Relaxed structures from a DFT study of Cl on O's site in Zn2SnO4 (P4122)

They can include metastable forms and reference structures, such as a clean host or a free molecule. Learned potentials proposed many of the starting structures, and made any amorphous part.

A periodic cell (ClO63Sn16Zn32, charge +1), relaxed in r2SCAN:
112
Lattice="6.133 6.133 -8.6148 6.133 -6.133 -8.6148 -6.133 6.133 -8.6148" pbc="T T T"
Zn 4.767 6.124 -23.722
O 6.085 4.568 -23.625
O 4.514 6.029 -21.669
O 4.562 3.194 -21.62
O 7.715 3.199 -21.456
Zn 6.135 4.772 -21.521
Zn 4.004 7.678 -20.85
O 2.94 4.555 -19.478
Sn 7.568 3.04 -19.396
O 6.228 4.566 -19.431
O 2.927 1.578 -19.297
O 6.181 1.561 -19.326
O 9.065 1.568 -19.298
O 2.835 7.695 -19.307
Zn 4.588 4.571 -18.311
O 7.706 0.049 -17.286
O 1.567 0.058 -17.28
O 1.581 2.932 -17.307
O 7.712 2.92 -17.322
O 1.579 6.195 -17.281
O 1.589 9.062 -17.309
O 4.564 0.049 -17.181
O 10.707 0.076 -17.161
Zn 0.014 1.385 -17.223
Sn 3.067 1.43 -17.229
Zn 6.129 1.365 -17.231
Sn 9.199 1.435 -17.228
O 4.583 6.191 -17.157
Zn 0.014 7.505 -17.223
Sn 3.082 7.568 -17.232
O 4.554 2.924 -17.146
Zn 1.563 4.581 -16.153
Zn 7.692 4.545 -16.146
O 3.201 1.581 -15.157
O 9.333 1.595 -15.157
O 3.21 7.709 -15.158
Zn 4.744 -0.003 -15.081
O -0.062 1.58 -15.116
O 6.059 1.561 -15.143
Sn -1.431 3.089 -15.112
Sn 4.697 3.068 -15.08
Zn -1.357 6.134 -15.057
Zn 4.73 6.127 -15.059
O -0.05 7.695 -15.134
Sn -1.414 9.198 -15.068
O 3.209 -1.58 -14.999
O 6.073 -1.566 -15.018
O -0.046 4.569 -15.009
O 3.208 4.56 -14.999
O 6.074 4.57 -15.022
Zn 1.556 1.558 -13.984
Zn 7.655 1.562 -14.031
Zn 1.563 7.688 -14.003
O -1.617 3.221 -13.052
O 4.559 -2.926 -13.005
O 4.563 -0.061 -12.975
O 4.563 3.219 -13.008
O -1.553 6.06 -12.962
O 4.574 6.09 -12.976
Sn 3.073 -1.453 -12.938
Sn 9.172 -1.492 -12.941
Zn 6.132 -1.366 -12.921
O 7.721 -0.05 -12.88
Zn 0.011 4.739 -12.912
Sn 3.084 4.721 -12.942
Zn 6.133 4.766 -12.925
O 1.571 6.073 -12.865
O 7.69 -2.939 -12.832
O 1.59 -0.067 -12.844
O 1.615 3.215 -12.796
O 7.724 3.191 -12.833
Zn 4.587 1.564 -11.868
Zn -1.565 7.684 -11.842
O 2.971 -1.621 -10.856
Cl -0.205 1.469 -10.868
O -3.194 4.54 -10.858
Sn 7.576 -3.058 -10.758
O 6.202 -1.559 -10.828
Zn 7.484 0.005 -10.767
Sn 7.535 3.091 -10.755
O 0.107 4.56 -10.804
O 3.009 4.621 -10.847
O 6.196 4.599 -10.826
Zn 1.38 6.172 -10.781
O 6.198 -4.556 -10.706
Zn 1.589 -0.124 -10.718
O 2.92 1.576 -10.67
O 6.164 1.584 -10.703
Sn 1.582 3.171 -10.73
Zn 4.606 -1.565 -9.687
Zn -1.55 4.563 -9.695
Zn 4.626 4.601 -9.656
O 1.59 0.059 -8.664
O 1.565 2.901 -8.697
O 4.58 0.052 -8.559
Sn 3.1 1.432 -8.59
O 4.559 -3.207 -8.545
O -1.55 2.911 -8.52
O 4.558 2.936 -8.526
Zn 0.061 1.339 -8.412
Zn -4.571 4.577 -7.536
Zn 1.554 4.582 -7.523
O 3.218 1.57 -6.534
Sn -1.438 3.068 -6.451
O 3.204 -1.555 -6.392
O -0.057 1.565 -6.439
O 3.196 4.518 -6.393
Zn 1.588 1.556 -5.355
Sn 3.056 -1.417 -4.317
O 1.564 -0.058 -4.245
Zn -1.545 1.568 -3.222
Zn 1.395 0.019 -2.149

A periodic cell (ClO63Sn16Zn32, charge +1), relaxed in r2SCAN:
112
Lattice="6.133 6.133 -8.6148 6.133 -6.133 -8.6148 -6.133 6.133 -8.6148" pbc="T T T"
Zn 4.759 6.131 -23.686
O 4.563 3.189 -21.629
Zn 6.139 4.742 -21.55
O 4.586 6.071 -21.561
O 7.701 3.205 -21.46
Sn 3.095 4.689 -21.493
Zn 4.553 7.69 -20.458
Sn 7.563 3.053 -19.397
O 2.925 4.544 -19.448
O 6.189 4.556 -19.435
O 6.2 1.546 -19.342
O 2.933 1.559 -19.309
O 9.057 1.569 -19.315
O 2.919 7.701 -19.297
Zn 4.57 4.532 -18.309
O 7.691 0.147 -17.268
Sn 9.22 1.478 -17.253
O 1.587 2.904 -17.33
O 7.726 2.961 -17.331
O 1.57 6.174 -17.285
O 1.571 9.052 -17.315
O 4.577 0.045 -17.186
O 10.675 0.051 -17.19
Sn 3.07 1.41 -17.246
Zn 6.114 1.42 -17.248
O 4.52 6.143 -17.177
Zn 0.041 7.508 -17.219
Sn 3.055 7.561 -17.223
O 4.565 2.903 -17.148
Zn 1.563 4.544 -16.173
Zn 1.55 10.695 -16.155
Zn 7.696 4.557 -16.137
Zn 7.669 -0.984 -15.728
O 3.212 1.566 -15.176
O 9.331 1.579 -15.169
O 3.202 7.701 -15.16
Zn 4.686 0.026 -15.059
O -0.069 1.547 -15.147
O 6.078 1.557 -15.125
Sn -1.427 3.059 -15.073
Sn 4.704 3.064 -15.08
Zn -1.345 6.119 -15.057
Zn 4.737 6.127 -15.061
O -0.063 7.696 -15.138
Sn -1.452 9.191 -15.083
O 3.192 -1.587 -14.994
O -0.048 4.552 -15.028
O 3.213 4.55 -15.014
O 6.073 4.569 -15.029
O -0.072 10.685 -15.034
O 6.009 -1.506 -14.93
O 9.367 -1.52 -14.942
Zn 1.559 1.513 -14.058
Zn 7.694 1.598 -13.981
Zn 1.557 7.695 -14.007
O 4.542 -2.938 -13.006
O -1.576 3.198 -13.007
O 1.589 3.191 -12.95
O 4.553 3.207 -13.015
Sn 3.075 4.709 -12.957
Zn -0.006 4.791 -12.957
O -1.573 6.074 -12.981
O 4.57 6.073 -12.976
Sn 3.061 -1.446 -12.926
Zn 6.109 -1.366 -12.879
O 1.565 -0.061 -12.87
O 7.715 -0.066 -12.899
O 4.536 -0.049 -12.948
Zn 6.135 4.76 -12.923
O 1.571 6.071 -12.883
O 7.732 -2.933 -12.846
O 7.706 3.215 -12.833
Zn 4.588 1.574 -11.855
Zn -1.556 7.683 -11.848
Zn 4.576 7.686 -11.849
Sn 1.415 3.026 -10.955
O 2.924 -1.579 -10.854
O -3.204 4.545 -10.854
O 0.058 4.539 -10.875
O 2.9 4.517 -10.891
Sn 7.573 -3.092 -10.784
O 6.209 -1.582 -10.836
Zn 1.377 -0.033 -10.782
Zn 7.512 -0.008 -10.767
Sn 7.561 3.067 -10.767
O 6.178 4.555 -10.823
Zn 1.38 6.108 -10.766
O 6.191 -4.582 -10.719
O 0.064 1.549 -10.695
O 2.909 1.592 -10.658
O 6.191 1.556 -10.714
Zn 4.592 -1.627 -9.733
Zn -1.553 4.56 -9.7
Zn 4.552 4.565 -9.703
O 1.582 0.068 -8.667
O -4.567 6.175 -8.673
Zn 6.134 -4.783 -8.623
O 4.652 -0.028 -8.576
Zn -0.075 1.223 -8.628
Sn 3.175 1.304 -8.634
O 4.579 -3.212 -8.53
O -1.585 2.905 -8.531
O 4.543 2.89 -8.544
Cl 1.459 3.2 -8.459
O 3.219 1.54 -6.572
O -0.074 1.55 -6.514
Sn -1.438 3.064 -6.46
O 3.216 -1.58 -6.381
Zn 1.561 1.551 -5.389
Sn 3.067 -1.438 -4.307
O 1.569 -0.064 -4.259
Zn 1.371 -0.019 -2.16

A periodic cell (ClO159Sn40Zn80, charge +1), relaxed in r2SCAN:
280
Lattice="6.133 12.266 -8.6148 6.133 12.266 8.6148 12.266 -6.133 -8.6148" pbc="T T T"
Zn 17.025 6.113 -15.115
O 18.328 7.71 -15.115
O 16.779 6.029 -13.054
O 16.776 9.358 -13.054
O 16.824 3.195 -13.012
Sn 15.3 4.643 -12.957
O 13.85 6.083 -12.882
Zn 18.411 10.88 -12.916
O 13.854 9.323 -12.836
Zn 16.267 7.68 -12.237
O 15.199 4.551 -10.874
Cl 18.193 7.612 -10.864
O 15.194 10.67 -10.864
Zn 13.642 0.003 -10.768
Sn 13.697 3.065 -10.765
O 12.323 4.566 -10.83
Zn 13.611 6.127 -10.768
Sn 13.651 9.218 -10.757
O 12.306 10.723 -10.83
O 18.501 10.702 -10.806
Zn 19.783 12.315 -10.79
O 12.324 1.568 -10.713
O 15.192 1.579 -10.687
O 12.296 7.705 -10.71
O 15.099 7.698 -10.693
Sn 19.981 9.323 -10.728
O 18.453 13.841 -10.717
O 21.329 13.852 -10.69
Zn 10.702 4.576 -9.698
Zn 16.847 4.58 -9.703
Zn 10.69 10.716 -9.692
Zn 16.843 10.7 -9.697
O 13.833 0.063 -8.668
O 13.845 2.929 -8.699
O 13.843 6.191 -8.671
O 7.713 9.056 -8.7
O 13.853 9.064 -8.697
O 7.695 12.326 -8.662
O 13.835 12.322 -8.675
O 19.977 12.317 -8.681
O 19.973 15.183 -8.7
Zn 12.267 -4.757 -8.614
O 10.704 0.058 -8.558
Zn 12.267 1.377 -8.616
Sn 15.335 1.436 -8.616
O 10.703 6.189 -8.564
Zn 12.271 7.5 -8.613
Sn 9.205 7.564 -8.621
Sn 15.337 7.567 -8.615
O 10.697 12.328 -8.557
O 16.837 12.317 -8.569
Zn 12.267 13.641 -8.616
Zn 18.402 13.637 -8.617
Sn 15.337 13.696 -8.622
Sn 21.473 13.702 -8.619
O 10.689 2.929 -8.534
O 16.842 6.194 -8.539
O 16.839 9.047 -8.517
O 10.694 9.061 -8.541
O 16.824 15.191 -8.537
Zn 18.451 7.469 -8.397
Zn 19.946 16.831 -7.553
Zn 13.825 -1.555 -7.546
Zn 7.692 4.572 -7.544
Zn 13.819 4.573 -7.543
Zn 7.688 10.699 -7.547
Zn 13.821 10.712 -7.539
Zn 19.957 10.734 -7.513
O 9.346 7.71 -6.552
O 15.476 13.838 -6.552
O 9.332 -4.539 -6.545
Sn 10.83 -3.039 -6.505
Zn 10.898 0.012 -6.456
O 9.342 1.578 -6.544
O 12.209 1.572 -6.515
O 15.477 1.58 -6.547
Sn 10.833 3.073 -6.465
Zn 10.887 6.132 -6.463
O 6.084 7.695 -6.517
O 12.213 7.695 -6.522
O 15.466 7.714 -6.541
Sn 4.713 9.191 -6.468
Sn 10.843 9.196 -6.476
Zn 10.891 12.267 -6.463
Zn 17.021 12.268 -6.462
O 9.331 13.848 -6.534
O 12.207 13.831 -6.516
O 18.342 13.827 -6.523
O 21.61 13.835 -6.548
Sn 10.836 15.332 -6.467
Sn 16.968 15.33 -6.468
Zn 17.008 18.387 -6.47
O 9.331 -1.554 -6.396
O 12.217 -1.561 -6.394
O 9.335 4.555 -6.381
O 12.207 4.569 -6.409
O 15.462 4.553 -6.373
Zn 16.965 6.126 -6.426
O 18.325 7.702 -6.426
Sn 16.944 9.211 -6.441
O 6.082 10.697 -6.398
O 9.344 10.683 -6.395
O 12.208 10.702 -6.409
O 15.464 10.697 -6.373
O 18.335 10.695 -6.405
O 12.209 16.831 -6.411
O 15.469 16.816 -6.385
O 18.34 16.832 -6.408
O 21.592 16.785 -6.405
Zn 7.693 1.567 -5.396
Zn 13.829 1.566 -5.395
Zn 7.702 7.678 -5.397
Zn 13.818 7.69 -5.381
Zn 7.683 13.825 -5.367
Zn 13.831 13.821 -5.396
Zn 19.96 13.808 -5.399
Zn 19.915 19.959 -5.427
O 10.711 -0.069 -4.351
O 4.552 3.202 -4.383
O 10.688 3.207 -4.395
O 16.823 3.211 -4.394
O 4.567 6.069 -4.362
O 10.697 6.073 -4.366
O 10.697 9.331 -4.405
O 16.812 9.349 -4.378
O 10.694 12.202 -4.36
O 16.832 12.21 -4.362
O 10.69 15.479 -4.394
O 16.823 15.471 -4.398
O 16.831 18.34 -4.37
O 10.724 18.357 -4.379
Zn 6.119 -1.369 -4.312
Sn 9.179 -1.405 -4.325
O 13.84 -0.054 -4.255
O 7.681 -0.049 -4.257
Sn 9.197 4.698 -4.311
Sn 15.325 4.693 -4.301
Zn 6.134 4.756 -4.305
Zn 12.262 4.759 -4.31
O 7.699 6.072 -4.253
O 13.829 6.073 -4.253
O 16.822 6.071 -4.347
Sn 9.208 10.809 -4.336
Sn 15.326 10.844 -4.301
Zn 6.129 10.899 -4.293
Zn 12.268 10.89 -4.311
Zn 18.395 10.894 -4.301
O 13.826 12.214 -4.252
O 19.966 12.204 -4.255
Sn 9.225 17 -4.336
Zn 12.279 17.02 -4.314
Sn 15.333 16.961 -4.316
Zn 18.39 17.028 -4.312
O 13.838 18.339 -4.258
O 7.708 3.203 -4.228
O 13.841 3.203 -4.221
O 7.716 9.328 -4.234
O 13.843 9.342 -4.227
O 19.976 9.343 -4.213
O 7.719 12.197 -4.23
O 7.747 15.488 -4.185
O 13.846 15.466 -4.229
O 19.951 15.451 -4.228
Zn 10.729 13.827 -3.251
Zn 4.57 1.555 -3.22
Zn 10.709 1.565 -3.241
Zn 4.571 7.684 -3.233
Zn 10.714 7.69 -3.241
Zn 16.842 7.696 -3.229
Zn 16.848 13.831 -3.238
Zn 10.716 19.967 -3.238
Zn 16.827 19.956 -3.238
Zn 7.512 0.007 -2.153
Sn 7.564 3.06 -2.158
O 9.056 4.549 -2.241
O 2.924 4.558 -2.231
O 6.188 4.558 -2.209
O 12.321 4.572 -2.209
O 15.188 4.558 -2.232
Zn 13.639 6.136 -2.158
Sn 7.566 9.158 -2.174
Sn 13.702 9.199 -2.159
O 9.1 10.643 -2.247
O 6.227 10.693 -2.204
O 12.332 10.702 -2.211
O 15.189 10.693 -2.235
O 18.458 10.704 -2.205
Zn 13.644 12.269 -2.154
Sn 13.712 15.327 -2.158
O 12.347 16.833 -2.213
O 15.201 16.818 -2.246
O 9.153 16.888 -2.24
Zn 13.656 18.402 -2.159
Sn 13.693 21.462 -2.154
O 2.922 1.578 -2.063
O 6.189 1.563 -2.099
O 9.061 1.571 -2.078
Sn 13.694 3.075 -2.15
Zn 7.505 6.115 -2.15
O 6.185 7.68 -2.103
O 9.065 7.694 -2.075
O 12.323 7.703 -2.104
O 15.192 7.71 -2.073
O 18.457 7.699 -2.098
Sn 19.829 9.202 -2.144
Zn 7.716 12.141 -2.108
O 9.051 13.849 -2.053
O 12.32 13.838 -2.097
O 15.199 13.839 -2.072
O 12.324 19.96 -2.099
O 15.189 19.975 -2.075
Zn 4.572 4.577 -1.08
Zn 10.701 4.574 -1.086
Zn 16.836 4.575 -1.084
Zn 10.743 10.691 -1.064
Zn 16.835 10.72 -1.09
Zn 10.781 16.863 -1.046
O 1.57 2.926 -0.075
O 7.712 2.92 -0.089
O 7.695 6.188 -0.055
O 13.828 6.192 -0.055
O 7.715 9.057 -0.099
O 13.838 9.059 -0.087
O 13.833 12.326 -0.057
O 7.698 15.173 -0.075
O 13.843 15.189 -0.086
O 13.838 18.454 -0.057
Sn 3.063 1.434 0.008
O 4.568 6.195 0.05
O 10.697 6.186 0.049
Zn 6.133 7.51 -0.003
Zn 12.259 7.506 -0.012
Sn 9.198 7.557 -0.004
Sn 15.324 7.565 -0.006
O 7.715 12.324 -0.049
Zn 12.277 13.643 0.003
Sn 9.226 13.698 0.029
Sn 15.338 13.697 -0.001
Zn 12.277 19.774 0.001
O 4.551 2.928 0.082
O 16.829 6.195 0.051
O 4.556 9.069 0.078
O 10.685 9.055 0.083
O 16.817 9.061 0.062
O 10.706 12.32 0.054
O 10.682 15.201 0.092
O 10.711 18.466 0.069
O 10.695 21.327 0.078
Zn 7.688 4.565 1.066
Zn 7.687 10.673 1.087
Zn 13.816 10.706 1.065
Zn 4.774 6.14 2.137
O 6.081 7.712 2.09
O 9.332 7.711 2.065
O 12.186 7.693 2.084
Sn 4.7 9.204 2.15
O 9.334 13.847 2.083
O 12.202 13.83 2.097
O 3.21 4.559 2.224
Sn 10.822 9.198 2.151
O 6.066 10.716 2.203
O 9.333 10.691 2.236
O 12.204 10.692 2.208
Zn 10.894 12.263 2.164
Sn 10.838 15.336 2.169
O 9.336 16.815 2.242
O 12.209 16.832 2.206
Zn 10.893 18.401 2.161
Zn 7.692 7.686 3.226
Zn 7.707 13.823 3.282
O 10.689 9.34 4.22
Sn 9.195 10.827 4.311
Zn 6.127 10.89 4.311
O 10.687 12.209 4.252
Sn 9.201 16.964 4.316
O 7.708 9.336 4.389
O 7.696 12.198 4.374
O 6.189 10.699 6.409
O 9.054 10.685 6.379
Zn 7.507 12.264 6.469

A periodic cell (ClO63Sn16Zn32, charge +1), relaxed in HSE06:
112
Lattice="6.133 6.133 -8.6148 6.133 -6.133 -8.6148 -6.133 6.133 -8.6148" pbc="T T T"
Zn 4.762 6.123 -23.718
O 6.072 4.56 -23.628
O 4.509 6.019 -21.664
O 4.553 3.193 -21.627
Zn 6.137 4.769 -21.516
O 7.724 3.197 -21.446
Zn 4.012 7.671 -20.843
O 2.944 4.544 -19.49
Sn 7.575 3.041 -19.393
O 6.244 4.56 -19.426
O 2.928 1.581 -19.288
O 6.198 1.567 -19.334
O 9.065 1.575 -19.29
O 2.84 7.699 -19.3
Zn 4.594 4.58 -18.313
O 1.574 0.072 -17.277
O 7.711 0.066 -17.284
O 1.588 2.934 -17.316
O 7.72 2.925 -17.329
O 1.589 6.206 -17.278
O 1.599 9.063 -17.32
O 4.558 0.064 -17.184
O 10.703 0.085 -17.161
Zn 0.015 1.393 -17.221
Sn 3.068 1.438 -17.228
Zn 6.127 1.375 -17.237
Sn 9.198 1.439 -17.228
O 4.576 6.203 -17.158
Zn 0.02 7.511 -17.222
Sn 3.083 7.571 -17.231
O 4.546 2.931 -17.142
Zn 1.558 4.583 -16.154
Zn 7.69 4.551 -16.143
O 3.199 1.59 -15.166
O 9.329 1.602 -15.166
O 3.208 7.717 -15.169
Zn 4.736 -0.002 -15.083
O -0.074 1.587 -15.109
O 6.042 1.57 -15.144
Sn -1.44 3.088 -15.11
Sn 4.687 3.072 -15.084
Zn -1.366 6.135 -15.058
Zn 4.722 6.126 -15.059
O -0.064 7.703 -15.129
Sn -1.422 9.198 -15.067
O 3.205 -1.584 -14.99
O -0.06 4.562 -15.011
O 3.204 4.554 -14.987
O 6.06 4.561 -15.028
Zn 1.555 1.557 -13.982
Zn 7.643 1.552 -14.038
Zn 1.56 7.687 -14.003
O -1.625 3.215 -13.057
O 4.549 -2.929 -13.013
O 4.558 -0.074 -12.973
O 4.556 3.212 -13.019
O -1.561 6.048 -12.96
O 4.572 6.077 -12.976
Sn 3.072 -1.455 -12.939
Sn 9.172 -1.493 -12.944
Zn 6.13 -1.376 -12.92
O 7.725 -0.062 -12.882
Zn 0.012 4.736 -12.909
Sn 3.088 4.718 -12.94
Zn 6.133 4.753 -12.929
O 1.58 6.061 -12.869
O 7.698 -2.943 -12.825
O 1.597 -0.076 -12.846
O 1.624 3.216 -12.785
O 7.734 3.181 -12.828
Zn 4.591 1.558 -11.868
Zn -1.56 7.681 -11.844
O 2.97 -1.619 -10.864
Cl -0.191 1.478 -10.865
O -3.192 4.529 -10.869
O 3.013 4.608 -10.856
Sn 7.584 -3.061 -10.758
O 6.219 -1.567 -10.824
Zn 7.494 0.003 -10.766
Sn 7.544 3.084 -10.758
O 0.119 4.553 -10.799
O 6.212 4.585 -10.825
Zn 1.386 6.169 -10.783
O 6.213 -4.55 -10.708
Zn 1.596 -0.123 -10.716
O 2.921 1.588 -10.658
O 6.177 1.588 -10.708
Sn 1.591 3.181 -10.724
Zn 4.613 -1.56 -9.688
Zn -1.547 4.568 -9.693
Zn 4.635 4.602 -9.658
O 1.597 0.071 -8.66
O 1.573 2.905 -8.699
O 4.575 0.067 -8.564
Sn 3.1 1.439 -8.587
O 4.552 -3.203 -8.536
O -1.561 2.913 -8.514
O 4.553 2.937 -8.517
Zn 0.059 1.342 -8.411
Zn -4.575 4.579 -7.539
Zn 1.544 4.593 -7.521
O 3.213 1.579 -6.542
Sn -1.449 3.069 -6.453
O 3.203 -1.563 -6.382
O -0.074 1.573 -6.444
O 3.19 4.509 -6.385
O -0.079 4.559 -6.405
Zn 1.575 1.551 -5.357
Sn 3.056 -1.425 -4.318
O 1.569 -0.072 -4.249
Zn -1.539 1.562 -3.222
Zn 1.4 0.013 -2.149

A periodic cell (ClO63Sn16Zn32, net moment 1 μB), relaxed in HSE06:
112
Lattice="6.133 6.133 -8.6148 6.133 -6.133 -8.6148 -6.133 6.133 -8.6148" pbc="T T T"
Zn 4.762 6.124 -23.718
O 6.074 4.561 -23.626
O 4.511 6.02 -21.667
O 4.555 3.192 -21.626
Zn 6.136 4.768 -21.517
O 7.723 3.2 -21.447
Zn 4.002 7.672 -20.855
O 2.942 4.542 -19.492
Sn 7.576 3.041 -19.392
O 6.243 4.559 -19.428
O 2.93 1.58 -19.289
O 6.196 1.57 -19.332
O 9.067 1.575 -19.291
O 2.841 7.698 -19.304
Zn 4.592 4.58 -18.314
O 1.575 0.071 -17.279
O 7.71 0.063 -17.287
O 1.588 2.932 -17.313
O 7.72 2.923 -17.328
O 1.586 6.203 -17.279
O 1.595 9.064 -17.315
O 4.559 0.063 -17.183
O 10.704 0.085 -17.16
Zn 0.015 1.393 -17.22
Sn 3.069 1.437 -17.226
Zn 6.127 1.376 -17.236
Sn 9.199 1.437 -17.23
O 4.578 6.204 -17.157
Zn 0.019 7.511 -17.221
Sn 3.08 7.57 -17.235
O 4.547 2.931 -17.144
Zn 1.559 4.582 -16.154
Zn 7.687 4.55 -16.145
O 3.198 1.587 -15.163
O 9.33 1.602 -15.164
O 3.208 7.716 -15.168
Zn 4.738 -0.002 -15.081
O -0.073 1.587 -15.111
O 6.044 1.568 -15.145
Sn -1.435 3.091 -15.109
Sn 4.69 3.068 -15.086
Zn -1.364 6.135 -15.058
Zn 4.725 6.128 -15.058
O -0.062 7.703 -15.13
Sn -1.42 9.2 -15.067
O 3.205 -1.586 -14.991
O 6.058 -1.572 -15.018
O -0.057 4.564 -15.012
O 3.206 4.555 -14.99
O 6.06 4.561 -15.025
Zn 1.554 1.559 -13.98
Zn 7.644 1.553 -14.036
Zn 1.561 7.688 -14.001
O -1.624 3.217 -13.057
O 4.551 -2.929 -13.011
O 4.558 -0.072 -12.975
O 4.555 3.214 -13.019
O -1.56 6.05 -12.962
O 4.572 6.077 -12.976
Sn 3.075 -1.455 -12.939
Sn 9.176 -1.49 -12.948
Zn 6.129 -1.377 -12.919
O 7.725 -0.062 -12.88
Zn 0.011 4.734 -12.911
Sn 3.087 4.721 -12.942
Zn 6.134 4.754 -12.929
O 1.578 6.063 -12.866
O 7.701 -2.94 -12.822
O 1.598 -0.076 -12.844
O 1.624 3.218 -12.788
O 7.733 3.183 -12.828
Zn 4.587 1.559 -11.867
Zn -1.56 7.68 -11.844
O 2.974 -1.623 -10.864
Cl -0.204 1.472 -10.869
O -3.193 4.531 -10.868
O 3.016 4.617 -10.855
Sn 7.579 -3.065 -10.752
O 6.218 -1.566 -10.825
Zn 7.493 0.005 -10.766
Sn 7.542 3.081 -10.754
O 0.117 4.556 -10.802
O 6.211 4.585 -10.826
Zn 1.384 6.172 -10.783
O 6.21 -4.553 -10.706
Zn 1.597 -0.125 -10.718
O 2.917 1.585 -10.659
O 6.173 1.587 -10.706
Sn 1.594 3.188 -10.729
Zn 4.613 -1.561 -9.687
Zn -1.547 4.567 -9.693
Zn 4.636 4.601 -9.656
O 1.594 0.07 -8.663
O 1.57 2.901 -8.703
O 4.577 0.064 -8.56
Sn 3.101 1.433 -8.584
O 4.553 -3.204 -8.535
O -1.559 2.912 -8.512
O 4.552 2.936 -8.518
Zn 0.059 1.344 -8.409
Zn -4.576 4.58 -7.539
Zn 1.544 4.589 -7.525
O 3.214 1.577 -6.538
Sn -1.444 3.07 -6.45
O 3.202 -1.562 -6.385
O -0.072 1.572 -6.44
O 3.19 4.511 -6.389
Zn 1.577 1.553 -5.355
Sn 3.058 -1.422 -4.319
O 1.57 -0.071 -4.247
Zn -1.539 1.562 -3.222
Zn 1.398 0.014 -2.148

A periodic cell (ClO63Sn16Zn32, charge +1), relaxed in DD-RSH-CAM:
112
Lattice="6.133 6.133 -8.6148 6.133 -6.133 -8.6148 -6.133 6.133 -8.6148" pbc="T T T"
Zn 4.75 6.123 -23.718
O 4.5 6.003 -21.665
O 4.544 3.192 -21.64
Zn 6.136 4.756 -21.519
O 7.733 3.197 -21.434
Zn 4.014 7.664 -20.843
O 2.944 4.536 -19.5
Sn 7.586 3.041 -19.393
O 6.261 4.55 -19.425
O 2.929 1.589 -19.278
O 6.217 1.574 -19.335
O 9.068 1.584 -19.278
O 2.841 7.706 -19.29
Zn 4.6 4.586 -18.311
O 1.58 0.09 -17.276
O 7.718 0.084 -17.281
O 1.595 2.935 -17.329
O 7.729 2.925 -17.34
O 1.593 6.225 -17.276
O 1.606 9.064 -17.331
O 4.551 0.083 -17.186
O 10.697 0.103 -17.162
Zn 0.015 1.406 -17.222
Sn 3.067 1.448 -17.229
Zn 6.126 1.388 -17.237
Sn 9.199 1.45 -17.226
O 4.569 6.221 -17.156
Zn 0.018 7.524 -17.222
Sn 3.082 7.581 -17.231
O 4.537 2.931 -17.13
Zn 1.553 4.589 -16.155
Zn 7.684 4.556 -16.144
O 3.198 1.598 -15.178
O 9.328 1.609 -15.175
O 3.207 7.724 -15.178
Zn 4.723 -0.002 -15.083
O -0.092 1.593 -15.109
O 6.023 1.576 -15.144
Sn -1.45 3.087 -15.108
Sn 4.676 3.071 -15.084
Zn -1.379 6.134 -15.059
Zn 4.711 6.127 -15.058
O -0.083 7.709 -15.128
Sn -1.434 9.197 -15.068
O 3.204 -1.593 -14.978
O 3.204 4.548 -14.977
O -0.079 4.556 -15.014
O 6.043 4.554 -15.029
O -0.08 10.686 -15.018
Zn 7.633 1.547 -14.04
Zn 1.549 1.551 -13.981
Zn 1.553 7.682 -14.003
O -1.636 3.212 -13.069
O 4.542 -2.929 -13.024
O 4.554 -0.092 -12.972
O 4.548 3.213 -13.03
O -1.568 6.03 -12.959
O 4.568 6.059 -12.976
Sn 3.074 -1.465 -12.938
Sn 9.172 -1.502 -12.943
Zn 6.132 -1.388 -12.92
O 7.732 -0.077 -12.883
Zn 0.012 4.724 -12.91
Sn 3.09 4.709 -12.942
Zn 6.134 4.741 -12.928
O 1.587 6.043 -12.869
O 7.707 -2.943 -12.815
O 1.604 -0.096 -12.848
O 1.635 3.219 -12.772
O 7.744 3.178 -12.817
Zn 4.599 1.552 -11.869
Zn -1.553 7.676 -11.843
O 2.971 -1.626 -10.873
Cl -0.179 1.481 -10.867
O -3.191 4.521 -10.88
O 3.016 4.603 -10.867
Sn 7.594 -3.061 -10.759
O 6.236 -1.573 -10.822
Zn 7.506 0.003 -10.764
Sn 7.555 3.083 -10.759
O 0.142 4.55 -10.797
O 6.23 4.578 -10.822
Zn 1.401 6.172 -10.782
O 6.23 -4.544 -10.71
Zn 1.607 -0.128 -10.716
O 6.195 1.594 -10.709
Sn 1.605 3.183 -10.725
O 2.921 1.595 -10.649
Zn 4.618 -1.556 -9.687
Zn -1.539 4.574 -9.692
Zn 4.642 4.609 -9.658
O 1.602 0.089 -8.659
O 1.583 2.908 -8.712
O 4.568 0.085 -8.566
Sn 3.098 1.448 -8.589
O 4.544 -3.202 -8.523
O -1.571 2.915 -8.5
O 4.543 2.937 -8.507
Zn 0.057 1.355 -8.407
Zn -4.58 4.585 -7.539
Zn 1.539 4.599 -7.52
O 3.211 1.586 -6.555
Sn -1.459 3.069 -6.452
O 3.202 -1.572 -6.371
O -0.09 1.579 -6.443
O 3.189 4.501 -6.373
O -0.096 4.553 -6.407
Zn 1.568 1.545 -5.355
Sn 3.056 -1.436 -4.317
O 1.576 -0.091 -4.251
Zn -1.533 1.556 -3.223
Zn 1.411 0.014 -2.149
